Relaxed surfaces of NbO2 (P42/mnm)

Miller indices refer to the conventional cell with roughly a = 5.0 Å, c = 2.9 Å. A slab's termination, or an adsorbate's site, needn't be the most stable one. Unless it was free, the lattice is the bulk crystal's, which may come from another functional.

A (100) slab with Cl added as an adsorbate (1 Cl, 8 Nb and 16 O atoms), relaxed in RPBE with the first 16 atoms held:
25
Lattice="2.9279 4.9984 0 -2.9279 4.9984 0 0 0 24.3894" pbc="T T F"
O -1.464 4.425 6.074
O 1.464 4.425 6.074
Nb 0 4.862 7.271
Nb 0 9.861 7.271
O -1.464 6.105 8.007
O 1.464 6.105 8.007
O 0 3.51 8.593
O 0 8.509 8.593
Nb -1.464 7.362 9.722
Nb 1.464 7.362 9.722
O 0 1.216 10.698
O 0 6.214 10.698
O -1.464 3.715 11.192
O 1.464 3.715 11.192
Nb 0 4.863 12.167
Nb 0 9.861 12.167
O -1.464 6.043 13.127
O 1.464 5.85 13.192
O -0.086 3.553 13.904
O 0.086 8.551 13.904
Nb -1.464 7.386 14.407
Nb -1.464 2.646 15.205
O 0.087 1.688 15.642
O -0.087 6.687 15.642
Cl -1.464 4.053 17.034

A (100) slab (8 Nb and 16 O atoms), relaxed in RPBE with the first 16 atoms held:
24
Lattice="2.9279 4.9984 0 -2.9279 4.9984 0 0 0 24.3894" pbc="T T F"
O -1.464 4.425 6.074
O 1.464 4.425 6.074
Nb 0 4.862 7.271
Nb 0 9.861 7.271
O -1.464 6.105 8.007
O 1.464 6.105 8.007
O 0 3.51 8.593
O 0 8.509 8.593
Nb -1.464 7.362 9.722
Nb 1.464 7.362 9.722
O 0 1.216 10.698
O 0 6.214 10.698
O -1.464 3.715 11.192
O 1.464 3.715 11.192
Nb 0 4.863 12.167
Nb 0 9.861 12.167
O -1.489 6.001 13.281
O 1.488 6.001 13.281
O 0 3.627 13.82
O 0 8.576 13.908
Nb -1.512 7.353 14.618
Nb 1.512 7.352 14.618
O 0 6.765 15.679
O 0 2.114 15.931

A (100) slab with O added as an adsorbate (8 Nb and 17 O atoms), relaxed in RPBE with the first 16 atoms held:
25
Lattice="2.9279 4.9984 0 -2.9279 4.9984 0 0 0 24.3894" pbc="T T F"
O -1.464 4.425 6.074
O 1.464 4.425 6.074
Nb 0 4.862 7.271
Nb 0 9.861 7.271
O -1.464 6.105 8.007
O 1.464 6.105 8.007
O 0 3.51 8.593
O 0 8.509 8.593
Nb -1.464 7.362 9.722
Nb 1.464 7.362 9.722
O 0 1.216 10.698
O 0 6.214 10.698
O -1.464 3.715 11.192
O 1.464 3.715 11.192
Nb 0 4.863 12.167
Nb 0 9.861 12.167
O -1.463 5.778 13.152
O 1.465 5.981 13.18
O -0.021 3.418 13.7
O 0.022 8.415 13.701
Nb 1.464 7.124 14.837
Nb 1.465 3.442 15.054
O 1.464 5.167 15.628
O 0.03 2.414 15.965
O -0.028 7.415 15.968

A (100) slab with O added as an adsorbate (8 Nb and 17 O atoms), relaxed in RPBE with the first 16 atoms held:
25
Lattice="2.9279 4.9984 0 -2.9279 4.9984 0 0 0 24.3894" pbc="T T F"
O -1.464 4.425 6.074
O 1.464 4.425 6.074
Nb 0 4.862 7.271
Nb 0 9.861 7.271
O -1.464 6.105 8.007
O 1.464 6.105 8.007
O 0 3.51 8.593
O 0 8.509 8.593
Nb -1.464 7.362 9.722
Nb 1.464 7.362 9.722
O 0 1.216 10.698
O 0 6.214 10.698
O -1.464 3.715 11.192
O 1.464 3.715 11.192
Nb 0 4.863 12.167
Nb 0 9.861 12.167
O -1.468 6.02 13.14
O 1.464 6.109 13.11
O -0.199 3.795 13.803
O 0.2 8.783 13.801
Nb 1.461 7.341 14.708
Nb -1.464 5.304 15.022
O -0.013 1.353 15.535
O 0.022 6.334 15.54
O -1.47 3.755 16.109

A (100) slab with F added as an adsorbate (1 F, 16 Nb and 32 O atoms, net moment 3.3 μB), relaxed in r2SCAN with the first 24 atoms held:
49
Lattice="5.7894 4.9402 0 -5.7894 4.9402 0 0 0 24.292" pbc="T T F"
O -4.342 4.355 6.084
O -1.447 4.355 6.084
O 1.447 4.355 6.084
O 4.342 4.355 6.084
Nb -2.895 4.813 7.275
Nb 0 4.813 7.275
Nb 2.895 4.813 7.275
Nb 0 9.754 7.275
O -4.342 6.076 7.98
O -1.447 6.076 7.98
O 1.447 6.076 7.98
O 4.342 6.076 7.98
O -2.895 3.492 8.613
O 0 3.492 8.613
O 2.895 3.492 8.613
O 0 8.432 8.613
Nb -1.447 2.328 9.682
Nb 1.447 2.328 9.682
Nb -1.447 7.269 9.682
Nb 1.447 7.269 9.682
O 0 1.156 10.628
O -2.895 6.096 10.628
O 0 6.096 10.628
O 2.895 6.096 10.628
O 1.447 3.562 11.137
O -1.408 3.661 11.133
O -1.487 8.601 11.133
O 1.447 8.585 11.051
Nb 0.137 4.761 12.115
Nb 2.758 4.761 12.115
Nb -5.615 4.842 12.157
Nb -3.069 4.842 12.157
O -1.394 5.864 13.103
O 4.289 5.864 13.103
O 1.447 6.1 13.134
O -4.342 6.004 13.299
O -2.631 3.574 13.65
O -0.264 8.514 13.65
O 0.035 3.456 13.816
O 2.86 3.456 13.816
Nb 1.447 7.609 14.204
Nb -1.455 2.178 14.465
Nb -1.439 7.118 14.465
Nb 1.447 2.526 14.944
O 0.062 6.947 15.536
O 2.833 6.947 15.536
O -0.057 1.56 15.606
O -2.838 6.5 15.606
F 1.447 3.849 16.259

A (100) slab (16 Nb and 32 O atoms, net moment 4.9 μB), relaxed in r2SCAN with the first 24 atoms held:
48
Lattice="5.7894 4.9402 0 -5.7894 4.9402 0 0 0 24.292" pbc="T T F"
O -4.342 4.355 6.084
O -1.447 4.355 6.084
O 1.447 4.355 6.084
O 4.342 4.355 6.084
Nb -2.895 4.813 7.275
Nb 0 4.813 7.275
Nb 2.895 4.813 7.275
Nb 0 9.754 7.275
O -4.342 6.076 7.98
O -1.447 6.076 7.98
O 1.447 6.076 7.98
O 4.342 6.076 7.98
O -2.895 3.492 8.613
O 0 3.492 8.613
O 2.895 3.492 8.613
O 0 8.432 8.613
Nb -1.447 2.328 9.682
Nb 1.447 2.328 9.682
Nb -1.447 7.269 9.682
Nb 1.447 7.269 9.682
O 0 1.156 10.628
O -2.895 6.096 10.628
O 0 6.096 10.628
O 2.895 6.096 10.628
O 1.447 8.55 11.082
O 1.447 3.576 11.166
O -1.458 3.665 11.177
O -1.437 8.605 11.177
Nb -3.031 4.803 12.112
Nb 0.134 4.799 12.127
Nb 2.761 4.799 12.127
Nb 0.136 9.743 12.112
O -1.424 5.94 13.105
O 4.319 5.94 13.105
O 1.447 6.076 13.155
O -4.342 5.99 13.256
O 0.048 3.559 13.828
O 2.846 3.559 13.828
O -2.69 3.699 13.786
O -0.204 8.639 13.786
Nb 1.447 7.558 14.345
Nb -1.504 2.283 14.46
Nb -1.391 7.223 14.46
Nb 1.447 2.322 14.626
O 0.036 6.941 15.641
O 2.859 6.941 15.641
O -0.041 1.791 15.667
O -2.854 6.731 15.667
